Relaxed structures from a DFT study of these cases:
- Al on Ga's site with added H near the interface of amorphous HfO2 on amorphous InGaZnO4
- Al on Ga's site near the interface of amorphous HfO2 on amorphous InGaZnO4

They can include metastable forms and reference structures, such as a clean host or a free molecule. Learned potentials proposed many of the starting structures, and made any amorphous part.

A periodic cell (AlGa19Hf40In20O160Zn20, charge -1, net moment 1 μB), relaxed in HSE06:
260
Lattice="11 0 0 0 11 0 0 0 26.3517" pbc="T T T"
O 7.909 1.089 0.055
O 6.06 8.416 0.106
In 1.717 9.322 0.251
O 4.355 5.736 0.422
O 5.188 0.096 0.476
Ga 0.843 4.329 0.715
O 3.435 8.289 0.66
In 9.594 2.107 0.937
O 10.369 5.597 0.859
Zn 5.233 2.036 1.025
O 0.198 7.963 1.124
O 7.662 9.802 1.508
Zn 6.97 7.483 1.594
O 7.183 5.415 1.688
In 4.845 9.571 1.816
In 1.881 1.032 1.929
In 9.695 9.526 1.891
O 0.739 10.287 1.858
O 0.729 2.819 1.969
O 1.833 5.361 1.969
Zn 7.28 0.606 2.08
O 3.637 2.149 2.207
Ga 8.999 5.511 2.218
In 3.64 6.602 2.202
O 8.777 7.452 2.308
O 6.608 2.414 2.399
Ga 0.656 6.765 2.468
O 9.234 3.661 2.634
O 9.268 0.844 2.667
O 5.353 7.756 2.778
O 3.203 10.44 2.819
Zn 2.963 3.784 2.908
Zn 6.222 4.219 2.967
O 1.993 7.822 3.108
O 4.505 4.907 3.45
O 5.854 10.835 3.398
O 10.46 5.926 3.62
Ga 1.634 9.61 3.577
Zn 4.238 0.924 3.718
In 0.103 3.845 3.79
Zn 8.167 2.462 3.881
O 10.305 9.271 3.942
O 1.213 0.602 4.097
O 7.655 5.997 4.527
In 10.189 0.355 4.61
O 1.989 4.024 4.578
In 9.119 7.582 4.551
In 5.788 7.202 4.753
Ga 6.837 10.384 4.858
O 6.786 3.316 5.041
O 3.679 6.84 4.961
O 7.293 8.655 4.991
O 8.169 0.685 5.233
O 10.199 2.643 5.193
O 3.734 1.692 5.401
O 2.054 9.43 5.426
In 3.646 4.835 5.549
Ga 7.277 4.851 5.92
In 2.009 0.613 6.093
Zn 5.418 2.196 6.068
Ga 2.995 8.028 6.136
O 5.973 0.102 6.334
O 5.648 5.639 6.322
O 9.922 7.407 6.5
O 10.95 10.724 6.505
O 4.742 8.497 6.719
Zn 0.351 8.767 6.774
Ga 10.626 3.064 6.942
Ga 7.725 0.994 7.089
O 0.033 4.79 7.425
O 8.364 4.964 7.415
O 1.814 7.437 7.394
Ga 4.862 10.166 7.473
O 0.98 1.926 7.603
O 3.279 4.511 7.57
Al 9.786 6.058 7.601
O 6.462 2.269 7.704
Zn 5.532 6.991 7.736
O 3.116 10.715 7.71
O 9.18 2.191 7.768
Zn 1.731 5.609 8.07
O 8.438 10.607 8.071
In 10.375 0.392 8.439
O 7.152 7.316 8.714
O 0.572 9.527 8.841
In 7.784 3.49 8.918
O 5.721 10.423 9.052
Zn 2.015 2.263 9.163
Ga 4.186 4.544 9.255
O 4.481 6.452 9.264
O 10.197 6.639 9.279
In 7.54 9.22 9.283
Ga 2.35 9.998 9.257
Zn 5.484 1.402 9.449
O 3.917 2.691 9.559
O 6.082 4.503 10.004
Ga 10.874 8.293 10.037
O 3.603 8.914 10.034
O 2.38 5.393 10.111
O 2.136 0.471 10.285
O 7.149 1.991 10.285
O 10.056 0.905 10.407
Ga 3.132 7.136 10.541
O 8.991 3.962 10.612
In 6.304 6.615 10.552
O 9.265 8.986 10.601
Ga 9.6 5.688 10.77
O 1.332 2.752 10.953
O 1.355 7.877 11.063
O 6.464 8.79 11.111
Ga 4.892 9.851 11.114
O 5.029 0.676 11.316
In 8.27 0.673 11.359
Zn 0.618 0.622 11.547
In 3.369 1.847 11.571
Ga 1.681 4.411 11.626
O 8.155 6.427 11.619
Zn 6.749 3.37 11.695
O 10.978 5.222 11.899
O 4.523 6.741 11.879
O 3.462 3.919 12.164
In 9.837 3.24 12.464
In 8.563 8.446 12.536
O 0.309 9.972 12.582
O 4.221 9.427 12.801
O 7.908 2.173 12.899
Ga 4.439 5.229 12.889
Ga 1.031 8.331 12.946
O 8.111 10.514 13.03
O 10.766 1.581 13.208
O 6.16 4.531 13.161
O 2.645 1.044 13.337
O 10.371 7.498 13.363
O 1.991 6.719 13.454
Zn 5.513 8.267 13.493
O 1.151 3.934 13.596
Zn 7.741 5.8 13.701
O 7.216 7.638 13.838
Zn 10.245 10.735 13.934
O 9.378 4.614 13.989
Hf 0.211 5.74 14.12
Zn 3.248 10.339 14.149
Hf 1.418 2.138 14.461
Hf 7.422 0.984 14.634
O 4.242 5.53 14.719
O 1.836 8.868 14.755
O 5.654 2.274 15.093
Hf 2.974 7.158 15.267
O 4.709 8.216 15.336
Hf 5.656 4.253 15.402
O 8.96 10.901 15.4
O 0.666 0.332 15.523
O 8.44 2.37 15.718
O 7.336 5.203 15.668
O 6.086 10.845 15.73
O 1.637 5.683 15.824
O 2.87 2.628 15.854
O 0.1 2.805 15.945
O 10.194 6.022 15.91
O 3.347 10.748 16.063
Hf 9.178 4.284 16.19
Hf 4.517 1.274 16.532
Hf 10.005 1.167 16.573
Hf 1.309 9.749 16.713
Hf 5.835 9.05 16.78
O 7.509 8.056 16.941
O 2.398 7.867 17.144
O 10.801 8.27 17.135
O 5.386 4.298 17.343
Hf 0.59 6.419 17.439
Hf 1.755 3.358 17.481
O 10.875 4.351 17.657
O 10.479 10.612 17.814
O 5.094 7.423 17.923
O 5.845 1.482 18.049
O 8.303 4.627 17.957
Hf 9.039 8.763 18.139
Hf 6.74 6.117 18.162
O 9.329 1.976 18.3
O 3.468 2.293 18.266
O 2.254 10.273 18.356
O 5.098 9.934 18.522
O 2.094 5.158 18.551
O 7.953 10.406 18.561
O 1.029 1.992 18.665
Hf 3.538 8.515 19.018
Hf 5.215 3.224 19.159
O 8.123 7.195 19.208
Hf 9.821 3.766 19.298
O 10.583 6.154 19.32
Hf 9.674 0.407 19.645
Hf 6.309 0.26 19.749
Hf 2.554 0.851 19.687
O 5.832 5.302 19.704
O 1.663 7.785 19.697
O 9.979 9.002 19.965
O 6.833 2.518 20.182
O 4.554 1.281 20.375
Hf 1.368 5.779 20.369
O 8.628 4.768 20.527
O 0.528 0.179 20.613
O 2.996 9.934 20.618
O 9.712 2.191 20.745
O 0.407 4.047 20.722
O 4.254 7.604 20.661
O 4.169 3.836 20.797
O 8.104 0.175 20.921
Hf 9.249 6.67 20.914
Hf 0.793 9.134 21.04
O 2.271 2.009 21.388
O 5.988 9.925 21.44
Hf 4.66 5.729 21.598
O 0.15 7.035 21.744
Hf 7.522 3.564 21.751
Hf 0.379 2.244 21.874
O 7.924 7.829 21.869
O 2.534 5.936 21.979
Hf 4.123 2.338 22.326
O 6.499 5.224 22.285
Hf 4.185 9.233 22.256
Hf 7.904 9.78 22.39
O 2.076 8.693 22.6
O 10.075 9.56 22.569
O 4.042 0.235 22.847
O 8.932 5.616 22.845
O 6.16 2.443 22.893
O 5.082 7.395 23.085
O 8.73 2.879 23.227
O 4.137 4.292 23.214
O 0.597 0.822 23.45
Hf 1.527 6.97 23.446
O 0.404 3.396 23.524
Hf 7.24 6.736 23.566
O 8.512 0.117 24.011
O 7.238 8.782 24.104
O 3.249 2.117 24.298
Hf 9.68 4.423 24.335
Hf 10.398 10.413 24.376
O 3.973 9.278 24.497
O 6.122 0.332 24.588
Hf 7.335 1.997 24.568
O 0.086 6.027 24.579
O 2.949 6.355 24.689
Hf 4.125 0.248 24.879
O 5.884 5.865 24.89
O 0.62 8.633 24.893
Hf 1.192 2.06 25
Hf 3.971 4.367 25.178
O 8.493 6.39 25.231
Hf 4.576 7.435 25.321
O 8.179 3.66 25.521
O 5.524 3.098 25.766
Hf 7.28 10.036 25.787
O 10.808 0.786 25.918
O 10.7 3.319 25.924
Hf 10.155 7.279 25.857
O 9.303 9.248 25.88
O 2.222 3.703 25.988
O 2.381 0.377 26.118
Zn 6.791 4.804 26.257

A periodic cell (AlGa19HHf40In20O160Zn20, charge +1), relaxed in r2SCAN:
261
Lattice="11 0 0 0 11 0 0 0 26.3517" pbc="T T T"
O 7.894 1.023 0.041
O 6.069 8.379 0.097
In 1.742 9.3 0.228
O 5.213 0.073 0.448
O 4.403 5.684 0.424
Ga 0.89 4.33 0.708
O 3.458 8.251 0.659
In 9.545 2.146 0.874
O 10.393 5.576 0.873
Zn 5.242 2.013 0.964
O 0.234 7.942 1.121
O 7.647 9.76 1.523
Zn 6.993 7.464 1.574
O 7.196 5.401 1.667
In 4.888 9.548 1.798
In 1.907 1.04 1.875
In 9.716 9.53 1.853
O 0.772 10.277 1.857
Zn 7.277 0.577 2.042
O 0.778 2.835 1.977
O 1.862 5.358 1.985
O 3.678 2.167 2.176
Ga 9.011 5.494 2.217
In 3.662 6.588 2.176
O 6.632 2.405 2.315
O 8.8 7.432 2.286
Ga 0.681 6.766 2.486
O 9.245 3.651 2.639
O 9.261 0.869 2.657
O 5.377 7.732 2.778
O 3.253 10.47 2.766
Zn 2.964 3.775 2.9
Zn 6.189 4.189 2.86
O 2.025 7.814 3.143
O 5.888 10.843 3.411
O 4.529 4.887 3.475
O 10.479 5.915 3.636
Ga 1.722 9.622 3.55
Zn 4.285 0.953 3.673
Zn 8.16 2.403 3.79
In 0.119 3.823 3.776
O 10.298 9.27 3.921
O 1.253 0.609 4.078
O 7.654 5.966 4.48
In 9.133 7.576 4.508
In 10.232 0.334 4.582
O 2.006 3.999 4.596
In 5.806 7.16 4.743
Ga 6.88 10.36 4.853
O 6.782 3.217 4.97
O 3.711 6.812 5.009
O 7.306 8.623 5.024
O 10.261 2.605 5.209
O 8.224 0.65 5.254
O 3.784 1.752 5.359
O 2.279 9.51 5.369
In 3.67 4.788 5.554
Ga 7.265 4.757 5.809
In 2.095 0.595 6.047
Zn 5.475 2.133 6.046
Ga 3.039 8.047 6.138
O 6.022 0.082 6.345
O 5.684 5.569 6.353
O 9.951 7.341 6.453
O 0.032 10.618 6.48
O 4.792 8.458 6.792
Ga 10.722 3.039 6.929
Zn 0.319 8.706 6.9
Ga 7.774 0.97 7.092
O 8.416 4.811 7.237
Al 9.804 5.912 7.429
O 1.817 7.483 7.384
O 0.133 4.76 7.454
Ga 4.927 10.144 7.492
O 1.066 1.886 7.587
O 3.298 4.503 7.596
O 6.523 2.27 7.687
Zn 5.606 6.941 7.746
O 3.216 10.797 7.715
O 9.282 2.166 7.808
Zn 1.798 5.67 8.104
O 8.499 10.585 8.072
In 10.465 0.394 8.358
O 7.219 7.336 8.784
In 7.87 3.503 8.888
H 8.561 6.866 8.993
O 0.665 9.647 8.965
Zn 2.116 2.318 9.128
O 9.531 6.45 9.116
O 5.77 10.461 9.081
Ga 4.286 4.573 9.219
O 4.517 6.467 9.286
Ga 2.454 10.098 9.256
In 7.572 9.29 9.362
Zn 5.57 1.436 9.45
O 4 2.743 9.598
O 6.168 4.524 9.952
O 3.674 8.948 9.992
O 2.321 5.514 10.103
O 7.273 1.973 10.233
O 2.284 0.57 10.323
O 10.21 0.466 10.431
In 6.248 6.646 10.635
Ga 3.07 7.23 10.578
O 8.942 3.963 10.721
O 9.22 8.868 10.683
Ga 10.989 9.316 10.689
O 1.22 2.852 10.817
Ga 9.518 5.737 10.829
O 6.452 8.802 11.146
Ga 4.913 9.908 11.12
O 1.397 8.055 11.162
O 5.155 0.731 11.353
In 8.395 0.751 11.4
Zn 0.778 0.956 11.579
In 3.508 1.92 11.611
Ga 1.598 4.482 11.568
Zn 6.864 3.443 11.662
O 8.073 6.424 11.719
O 10.95 5.377 11.886
O 4.464 6.786 11.918
O 3.35 3.967 12.174
O 0.3 9.978 12.464
In 9.835 3.331 12.586
In 8.492 8.43 12.631
O 4.173 9.496 12.777
O 7.894 2.208 12.909
Ga 4.375 5.249 12.909
Ga 1.084 8.315 13.031
O 8.129 10.531 13.015
O 10.688 1.552 13.142
O 6.108 4.546 13.12
O 2.528 1.074 13.24
O 0.961 3.898 13.546
O 1.984 6.655 13.489
O 10.369 7.581 13.47
Zn 5.416 8.293 13.498
Zn 7.636 5.827 13.783
O 7.109 7.668 13.921
Zn 10.19 10.741 13.883
O 9.299 4.701 14.034
Zn 3.222 10.39 14.141
Hf 0.162 5.78 14.18
Hf 1.364 2.137 14.497
Hf 7.358 0.988 14.628
O 4.22 5.524 14.743
O 1.836 8.877 14.724
O 5.584 2.255 15.041
Hf 2.962 7.135 15.3
O 4.649 8.25 15.331
O 0.592 0.321 15.441
Hf 5.622 4.23 15.41
O 8.897 10.885 15.382
O 8.344 2.373 15.722
O 7.279 5.221 15.73
O 6.03 10.832 15.711
O 2.81 2.657 15.822
O 1.596 5.655 15.844
O 10.982 2.8 15.899
O 10.15 6.033 15.966
O 3.253 10.806 16.024
Hf 9.158 4.271 16.228
Hf 4.497 1.271 16.528
Hf 9.929 1.15 16.558
Hf 1.271 9.767 16.711
Hf 5.838 9.026 16.772
O 7.506 8.021 16.927
O 2.366 7.869 17.136
O 10.789 8.272 17.128
O 5.301 4.222 17.32
Hf 1.755 3.374 17.504
Hf 0.579 6.429 17.481
O 10.872 4.332 17.657
O 10.494 10.624 17.788
O 5.073 7.391 17.883
O 5.839 1.454 18.022
O 8.283 4.595 17.982
Hf 6.75 6.105 18.134
Hf 9.025 8.739 18.137
O 3.448 2.26 18.245
O 9.305 1.968 18.297
O 2.238 10.27 18.334
O 5.087 9.911 18.496
O 7.949 10.394 18.524
O 2.108 5.148 18.562
O 1.006 2.008 18.679
Hf 3.53 8.491 19.003
Hf 5.206 3.195 19.151
O 8.115 7.169 19.2
Hf 9.832 3.747 19.314
O 10.575 6.125 19.326
Hf 9.677 0.396 19.637
Hf 6.309 0.24 19.736
Hf 2.547 0.834 19.681
O 5.833 5.269 19.671
O 1.647 7.76 19.674
O 9.978 8.987 19.949
O 6.835 2.474 20.154
O 4.549 1.259 20.355
Hf 1.381 5.76 20.392
O 8.635 4.746 20.543
O 0.525 0.164 20.605
O 4.258 7.579 20.637
O 2.994 9.91 20.596
O 0.417 4.028 20.73
O 9.694 2.175 20.76
O 4.152 3.816 20.779
O 8.108 0.149 20.903
Hf 9.254 6.649 20.925
Hf 0.787 9.117 21.04
O 2.269 1.988 21.381
O 5.985 9.906 21.424
Hf 4.678 5.704 21.574
Hf 7.524 3.509 21.73
O 0.159 7.013 21.748
O 7.91 7.811 21.846
Hf 0.381 2.22 21.873
O 2.554 5.925 21.989
Hf 4.183 9.206 22.239
Hf 4.122 2.318 22.313
O 6.521 5.187 22.262
Hf 7.903 9.76 22.38
O 2.083 8.676 22.592
O 10.086 9.534 22.555
O 4.029 0.205 22.824
O 6.157 2.394 22.865
O 8.967 5.633 22.861
O 5.094 7.368 23.073
O 4.157 4.274 23.196
O 8.707 2.885 23.252
O 0.615 0.795 23.444
O 0.409 3.379 23.517
Hf 1.536 6.955 23.459
Hf 7.257 6.704 23.551
O 8.527 0.092 23.998
O 7.266 8.739 24.104
O 3.27 2.103 24.286
Hf 9.699 4.399 24.346
Hf 10.408 10.395 24.365
O 6.133 0.277 24.543
O 3.97 9.245 24.496
Hf 7.312 1.971 24.571
O 0.101 6.001 24.596
O 2.96 6.322 24.7
Hf 4.136 0.22 24.851
O 5.899 5.815 24.865
O 0.624 8.604 24.881
Hf 1.211 2.044 24.994
Hf 4.012 4.327 25.162
O 8.492 6.323 25.262
Hf 4.592 7.399 25.298
O 8.257 3.572 25.619
O 5.585 3.04 25.696
Hf 7.285 10.001 25.775
O 10.807 0.783 25.917
O 10.759 3.323 25.918
Hf 10.162 7.247 25.87
O 9.314 9.228 25.899
O 2.272 3.671 26
O 2.394 0.367 26.099
Zn 6.873 4.813 26.218

A periodic cell (AlGa19HHf40In20O160Zn20, net moment 1 μB), relaxed in r2SCAN:
261
Lattice="11 0 0 0 11 0 0 0 26.3517" pbc="T T T"
O 7.872 1.059 0.06
O 6.063 8.403 0.097
In 1.74 9.319 0.217
O 4.391 5.718 0.436
O 5.189 0.093 0.456
Ga 0.886 4.352 0.703
O 3.45 8.273 0.673
In 9.548 2.172 0.883
O 10.391 5.606 0.884
Zn 5.261 2.028 0.998
O 0.235 7.968 1.108
O 7.628 9.784 1.53
Zn 7.008 7.544 1.6
O 7.209 5.459 1.679
In 4.849 9.582 1.82
In 9.708 9.584 1.85
O 0.763 10.302 1.833
In 1.9 1.053 1.898
O 0.765 2.853 1.966
O 1.861 5.375 1.977
Zn 7.295 0.613 2.074
O 3.676 2.163 2.182
Ga 9.018 5.532 2.24
In 3.66 6.611 2.215
O 8.817 7.481 2.305
O 6.625 2.432 2.399
Ga 0.674 6.781 2.464
O 9.29 0.836 2.606
O 9.232 3.672 2.639
Zn 6.207 4.245 2.85
O 5.383 7.767 2.787
O 3.212 10.458 2.839
Zn 2.962 3.782 2.881
O 2.001 7.835 3.141
O 4.53 4.881 3.445
O 5.857 10.869 3.384
O 10.481 5.944 3.636
Ga 1.606 9.631 3.556
Zn 4.25 0.959 3.711
In 0.124 3.857 3.773
Zn 8.141 2.508 3.873
O 10.364 9.309 3.921
O 1.232 0.65 4.076
O 7.701 6.023 4.532
In 9.165 7.625 4.528
In 10.198 0.405 4.57
O 2.012 4.008 4.577
In 5.824 7.229 4.759
Ga 6.853 10.412 4.832
O 3.701 6.805 4.935
O 7.335 8.691 5.008
O 6.835 3.326 5.119
O 8.172 0.733 5.192
O 10.21 2.653 5.178
O 3.752 1.767 5.385
O 2.03 9.45 5.423
In 3.701 4.778 5.525
Ga 7.32 4.891 5.931
In 2.022 0.655 6.069
Zn 5.43 2.229 6.076
Ga 2.964 8.012 6.051
O 5.976 0.137 6.304
O 5.682 5.671 6.339
O 9.973 7.456 6.488
O 10.952 10.778 6.484
O 4.721 8.518 6.661
Zn 0.378 8.829 6.746
Ga 10.671 3.057 6.914
Ga 7.737 1.036 7.049
O 0.114 4.782 7.362
O 1.841 7.434 7.38
Ga 4.86 10.191 7.425
O 8.364 5.165 7.489
Al 9.939 6.075 7.549
O 1.008 1.939 7.608
O 3.358 4.535 7.575
O 9.183 2.244 7.741
O 6.463 2.28 7.723
Zn 5.26 6.976 7.712
O 3.126 10.76 7.696
O 8.45 10.621 8.006
Zn 1.802 5.611 8.062
H 7.652 6.713 8.178
In 10.386 0.415 8.43
O 7.051 7.352 8.611
O 0.581 9.533 8.808
In 7.803 3.501 8.927
O 5.719 10.416 9.015
Zn 2.01 2.259 9.184
O 10.232 6.658 9.241
Ga 2.361 10.004 9.228
Ga 4.201 4.518 9.291
O 4.495 6.455 9.336
In 7.551 9.305 9.296
Zn 5.492 1.396 9.431
O 3.919 2.666 9.566
O 6.096 4.51 9.999
Ga 10.89 8.31 10.023
O 3.597 8.897 10.006
O 2.38 5.378 10.097
O 2.129 0.453 10.292
O 7.14 2.008 10.295
O 10.049 0.91 10.403
O 9.072 3.953 10.552
Ga 3.098 7.135 10.575
O 9.259 8.978 10.57
Ga 9.651 5.683 10.739
In 6.268 6.581 10.653
O 1.312 2.738 10.958
O 6.433 8.729 11.025
O 1.348 7.874 11.074
Ga 4.875 9.825 11.099
O 5.053 0.648 11.297
In 8.251 0.65 11.364
Zn 0.607 0.59 11.55
In 3.375 1.811 11.582
Ga 1.686 4.395 11.63
O 8.189 6.433 11.554
Zn 6.707 3.317 11.727
O 0.002 5.235 11.897
O 4.479 6.742 11.925
O 3.478 3.903 12.132
In 9.856 3.212 12.426
In 8.609 8.428 12.549
O 0.241 9.929 12.559
O 4.224 9.41 12.792
O 7.908 2.155 12.899
Ga 4.412 5.212 12.918
Ga 1.031 8.316 12.97
O 8.054 10.471 13.029
O 6.158 4.535 13.132
O 10.764 1.54 13.195
O 2.635 0.997 13.337
O 10.375 7.47 13.386
O 1.998 6.686 13.451
Zn 5.506 8.254 13.509
O 1.16 3.902 13.581
Zn 7.761 5.76 13.705
O 7.2 7.583 13.779
O 9.379 4.584 13.969
Zn 10.248 10.712 13.953
Hf 0.214 5.705 14.129
Zn 3.266 10.309 14.165
Hf 1.413 2.108 14.463
Hf 7.409 0.956 14.631
O 4.237 5.499 14.743
O 1.837 8.853 14.737
O 5.642 2.251 15.065
Hf 2.972 7.131 15.274
O 4.703 8.202 15.329
Hf 5.663 4.226 15.407
O 8.956 10.872 15.396
O 0.659 0.31 15.518
O 8.414 2.346 15.724
O 7.34 5.187 15.66
O 6.075 10.821 15.722
O 2.864 2.609 15.842
O 1.634 5.646 15.828
O 0.073 2.792 15.922
O 10.184 6.001 15.907
O 3.341 10.721 16.067
Hf 9.181 4.254 16.195
Hf 4.509 1.258 16.523
Hf 9.992 1.152 16.576
Hf 1.294 9.731 16.717
Hf 5.828 9.037 16.784
O 7.507 8.05 16.917
O 2.387 7.849 17.136
O 10.791 8.253 17.125
O 5.378 4.273 17.337
Hf 0.584 6.404 17.444
Hf 1.756 3.349 17.476
O 10.875 4.332 17.651
O 10.471 10.598 17.823
O 5.081 7.4 17.914
O 5.84 1.463 18.031
O 8.298 4.614 17.957
Hf 9.031 8.752 18.134
Hf 6.737 6.103 18.153
O 9.323 1.982 18.3
O 3.461 2.277 18.26
O 2.238 10.258 18.352
O 2.104 5.141 18.549
O 5.092 9.918 18.527
O 1.018 1.97 18.646
O 7.948 10.4 18.556
Hf 3.534 8.494 19.015
Hf 5.207 3.208 19.152
O 8.11 7.181 19.193
Hf 9.819 3.784 19.307
O 10.581 6.122 19.317
Hf 9.66 0.423 19.642
Hf 6.303 0.247 19.747
Hf 2.55 0.838 19.678
O 5.835 5.286 19.7
O 1.657 7.768 19.687
O 9.972 8.924 19.971
O 6.836 2.498 20.157
O 4.551 1.27 20.367
Hf 1.382 5.764 20.373
O 8.628 4.783 20.543
O 0.504 0.168 20.607
O 2.99 9.922 20.612
O 0.422 4.029 20.715
O 4.258 7.591 20.656
O 9.681 2.206 20.762
O 4.155 3.827 20.787
O 8.102 0.171 20.92
Hf 9.257 6.698 20.912
Hf 0.787 9.12 21.039
O 2.264 1.993 21.376
O 5.979 9.921 21.439
Hf 4.673 5.716 21.59
Hf 7.526 3.534 21.73
O 0.161 7.021 21.748
O 7.895 7.831 21.85
Hf 0.375 2.235 21.868
O 2.547 5.926 21.985
Hf 4.119 2.33 22.317
O 6.516 5.202 22.28
Hf 4.177 9.221 22.253
Hf 7.895 9.78 22.393
O 2.078 8.684 22.599
O 10.069 9.552 22.562
O 4.026 0.22 22.832
O 6.153 2.416 22.868
O 8.964 5.66 22.864
O 5.091 7.387 23.087
O 4.155 4.287 23.21
O 8.701 2.906 23.257
O 0.61 0.814 23.443
O 0.403 3.399 23.509
Hf 1.532 6.959 23.453
Hf 7.25 6.727 23.554
O 8.516 0.12 24.01
O 7.263 8.762 24.114
O 3.26 2.115 24.284
Hf 9.693 4.422 24.341
Hf 10.397 10.42 24.368
O 3.955 9.264 24.509
O 6.122 0.303 24.554
Hf 7.301 1.999 24.58
O 0.095 6.022 24.602
O 2.956 6.341 24.701
Hf 4.124 0.242 24.862
O 5.892 5.833 24.876
O 0.61 8.628 24.875
Hf 1.204 2.066 24.994
Hf 4.02 4.35 25.179
O 8.483 6.346 25.269
Hf 4.584 7.419 25.319
O 8.248 3.603 25.618
O 5.578 3.054 25.718
Hf 7.269 10.028 25.787
O 10.791 0.813 25.907
O 10.753 3.353 25.912
Hf 10.156 7.277 25.869
O 9.303 9.256 25.906
O 2.271 3.692 25.997
O 2.381 0.39 26.101
Zn 6.901 4.875 26.225
